Relaxed crystal structures

SrCo7F16 (Fm-3m), relaxed in r2SCAN+U:
{"group": "Fm-3m", "cell": {"a": 10.17}, "sites": [["Sr", "4a", 0, 0, 0], ["Co", "4b", 0.5, 0.5, 0.5], ["Co", "24d", 0, 0.25, 0.25], ["F", "32f", 0.1347, 0.1347, 0.1347], ["F", "32f", 0.3771, 0.3771, 0.3771]]}

PbCo7F16 (I422), relaxed in r2SCAN+U:
{"group": "I422", "cell": {"a": 7.316, "c": 10.189}, "sites": [["Pb", "2a", 0, 0, 0], ["Co", "2b", 0, 0, 0.5], ["Co", "4c", 0, 0.5, 0], ["Co", "8j", 0.2417, 0.7417, 0.25], ["F", "16k", 0.031, 0.2744, 0.1359], ["F", "16k", 0.0416, 0.2449, 0.6169]]}

SrCo7F16 (P1), relaxed in r2SCAN+U:
{"group": "P1", "cell": {"a": 7.345, "b": 7.476, "c": 7.765, "alpha": 55.27, "beta": 58.96, "gamma": 63.57}, "sites": [["Sr", "1a", -0.0339, 0.0321, 0.0333], ["Co", "1a", 0.4517, 0.5416, 0.5489], ["Co", "1a", 0.539, -0.0469, -0.0338], ["Co", "1a", -0.0624, 0.5288, 0.0617], ["Co", "1a", 0.0431, -0.0573, 0.4892], ["Co", "1a", 0.0373, 0.4529, 0.4655], ["Co", "1a", 0.467, 0.0469, 0.5442], ["Co", "1a", 0.5205, 0.4796, -0.0441], ["F", "1a", 0.0334, 0.2016, 0.1786], ["F", "1a", 0.9856, 0.7698, 0.393], ["F", "1a", 0.8497, 0.3977, 0.7835], ["F", "1a", 0.583, 0.1693, 0.2147], ["F", "1a", 0.3415, 0.9353, 0.8812], ["F", "1a", 0.1905, 0.5362, 0.1261], ["F", "1a", 0.1369, 0.1146, 0.5539], ["F", "1a", 0.836, 0.8623, 0.959], ["F", "1a", 0.5091, 0.7193, 0.6433], ["F", "1a", 0.4826, 0.2891, 0.854], ["F", "1a", 0.3739, 0.8474, 0.3038], ["F", "1a", 0.125, 0.635, 0.7311], ["F", "1a", 0.7844, 0.4895, 0.3883], ["F", "1a", 0.7125, 0.0321, 0.6119], ["F", "1a", 0.6322, 0.5959, 0.0601], ["F", "1a", 0.3277, 0.3645, 0.5224]]}

PbCo6F14 (R-3), relaxed in r2SCAN+U:
{"group": "R-3", "cell": {"a": 9.537, "c": 9.049}, "sites": [["Pb", "3a", 0, 0, 0], ["Co", "18f", 0.1422, 0.4314, 0.0082], ["F", "6c", 0, 0, 0.2712], ["F", "18f", 0.2116, 0.2664, -0.081], ["F", "18f", 0.1511, 0.4235, 0.2433]]}

CaCo7F16 (I422), relaxed in r2SCAN+U:
{"group": "I422", "cell": {"a": 7.163, "c": 10.078}, "sites": [["Ca", "2a", 0, 0, 0], ["Co", "2b", 0, 0, 0.5], ["Co", "4c", 0, 0.5, 0], ["Co", "8j", 0.2473, 0.7473, 0.25], ["F", "16k", 0.0216, 0.2609, 0.1293], ["F", "16k", 0.0244, 0.2476, 0.6221]]}

CaCo7F16 (I422), relaxed in HSE06:
{"group": "I422", "cell": {"a": 7.231, "c": 10.11}, "sites": [["Ca", "2a", 0, 0, 0], ["Co", "2b", 0, 0, 0.5], ["Co", "4c", 0, 0.5, 0], ["Co", "8j", 0.2465, 0.7465, 0.25], ["F", "16k", 0.0307, 0.2613, 0.1284], ["F", "16k", 0.035, 0.2474, 0.6206]]}

YbCo7F16 (C2), relaxed in r2SCAN+U:
{"group": "C2", "cell": {"a": 12.516, "b": 7.073, "c": 7.494, "beta": 125.73}, "sites": [["Yb", "2a", 0, 0, 0], ["Co", "2a", 0, 0.4864, 0], ["Co", "2b", 0, 0.5035, 0.5], ["Co", "2b", 0, 0.9832, 0.5], ["Co", "4c", 0.2443, 0.252, 0.9706], ["Co", "4c", 0.2493, 0.2617, 0.5168], ["F", "4c", 0.0978, 0.4504, 0.345], ["F", "4c", 0.1077, 0.9514, 0.8393], ["F", "4c", 0.1153, 0.7529, 0.5483], ["F", "4c", 0.1232, 0.225, 0.6298], ["F", "4c", 0.1276, 0.2601, 0.0712], ["F", "4c", 0.1302, 0.7267, 0.1381], ["F", "4c", 0.1518, 0.0234, 0.3698], ["F", "4c", 0.1515, 0.5217, 0.8469]]}

NaYCo6F16 (I422), relaxed in r2SCAN+U:
{"group": "I422", "cell": {"a": 7.331, "c": 10.139}, "sites": [["Na", "2a", 0, 0, 0], ["Y", "2b", 0, 0, 0.5], ["Co", "4c", 0, 0.5, 0], ["Co", "8j", 0.2531, 0.7531, 0.25], ["F", "16k", 0.0327, 0.269, 0.1289], ["F", "16k", 0.0417, 0.2482, 0.6221]]}

NaCo7F16 (I422), relaxed in r2SCAN+U:
{"group": "I422", "cell": {"a": 7.149, "c": 10.006}, "sites": [["Na", "2a", 0, 0, 0], ["Co", "2b", 0, 0, 0.5], ["Co", "4c", 0, 0.5, 0], ["Co", "8j", 0.246, 0.746, 0.25], ["F", "16k", 0.0315, 0.2662, 0.1328], ["F", "16k", 0.0415, 0.2436, 0.6182]]}

NaCo7F16 (C2), relaxed in r2SCAN+U:
{"group": "C2", "cell": {"a": 9.525, "b": 11.263, "c": 6.983, "beta": 131.65}, "sites": [["Na", "2a", 0, 0, 0], ["Co", "2a", 0, 0.4928, 0], ["Co", "2b", 0, 0.084, 0.5], ["Co", "2b", 0, 0.5831, 0.5], ["Co", "4c", 0.2392, 0.7448, 0.9928], ["Co", "4c", 0.2474, 0.332, 0.4936], ["F", "4c", 0.0298, 0.2117, 0.3404], ["F", "4c", 0.0375, 0.7168, 0.3208], ["F", "4c", 0.048, 0.4663, 0.3252], ["F", "4c", 0.0526, 0.967, 0.3643], ["F", "4c", 0.1974, 0.358, 0.1635], ["F", "4c", 0.2139, 0.8516, 0.1896], ["F", "4c", 0.2313, 0.6013, 0.1827], ["F", "4c", 0.238, 0.1206, 0.1909]]}

CaCdCo6F16 (I422), relaxed in r2SCAN+U:
{"group": "I422", "cell": {"a": 7.3, "c": 10.15}, "sites": [["Ca", "2a", 0, 0, 0], ["Cd", "2b", 0, 0, 0.5], ["Co", "4c", 0, 0.5, 0], ["Co", "8j", 0.2505, 0.7505, 0.25], ["F", "16k", 0.0338, 0.2586, 0.1259], ["F", "16k", 0.034, 0.258, 0.626]]}

SrCo7F16 (Fm-3m), relaxed in HSE06:
{"group": "Fm-3m", "cell": {"a": 10.203}, "sites": [["Sr", "4a", 0, 0, 0], ["Co", "4b", 0.5, 0.5, 0.5], ["Co", "24d", 0, 0.25, 0.25], ["F", "32f", 0.1344, 0.1344, 0.1344], ["F", "32f", 0.3771, 0.3771, 0.3771]]}

PbCo7F16 (C2), relaxed in r2SCAN+U:
{"group": "C2", "cell": {"a": 9.485, "b": 11.574, "c": 7.069, "beta": 130.2}, "sites": [["Pb", "2a", 0, 0, 0], ["Co", "2a", 0, 0.5085, 0], ["Co", "2b", 0, 0.4114, 0.5], ["Co", "2b", 0, 0.9117, 0.5], ["Co", "4c", 0.2378, 0.6708, 0.4695], ["Co", "4c", 0.2387, 0.2581, 0.9972], ["F", "4c", 0.0246, 0.7832, 0.3216], ["F", "4c", 0.0359, 0.2765, 0.3196], ["F", "4c", 0.0525, 0.5259, 0.3307], ["F", "4c", 0.0697, 0.04, 0.3841], ["F", "4c", 0.1894, 0.6422, 0.1455], ["F", "4c", 0.2264, 0.155, 0.2099], ["F", "4c", 0.2266, 0.4029, 0.1542], ["F", "4c", 0.2477, 0.8658, 0.2161]]}

PbCo7F16 (C2), relaxed in r2SCAN+U:
{"group": "C2", "cell": {"a": 12.722, "b": 7.175, "c": 7.519, "beta": 125.77}, "sites": [["Pb", "2a", 0, 0.0022, 0], ["Co", "2a", 0, 0.4867, 0], ["Co", "2b", 0, 0.5137, 0.5], ["Co", "2b", 0, 0.9808, 0.5], ["Co", "4c", 0.2423, 0.251, 0.9639], ["Co", "4c", 0.2427, 0.2706, 0.5094], ["F", "4c", 0.0799, 0.438, 0.3264], ["F", "4c", 0.1156, 0.9495, 0.8341], ["F", "4c", 0.1062, 0.755, 0.5167], ["F", "4c", 0.1232, 0.2208, 0.6251], ["F", "4c", 0.1371, 0.2859, 0.0824], ["F", "4c", 0.133, 0.706, 0.1376], ["F", "4c", 0.1729, 0.0234, 0.3864], ["F", "4c", 0.1591, 0.5269, 0.8342]]}
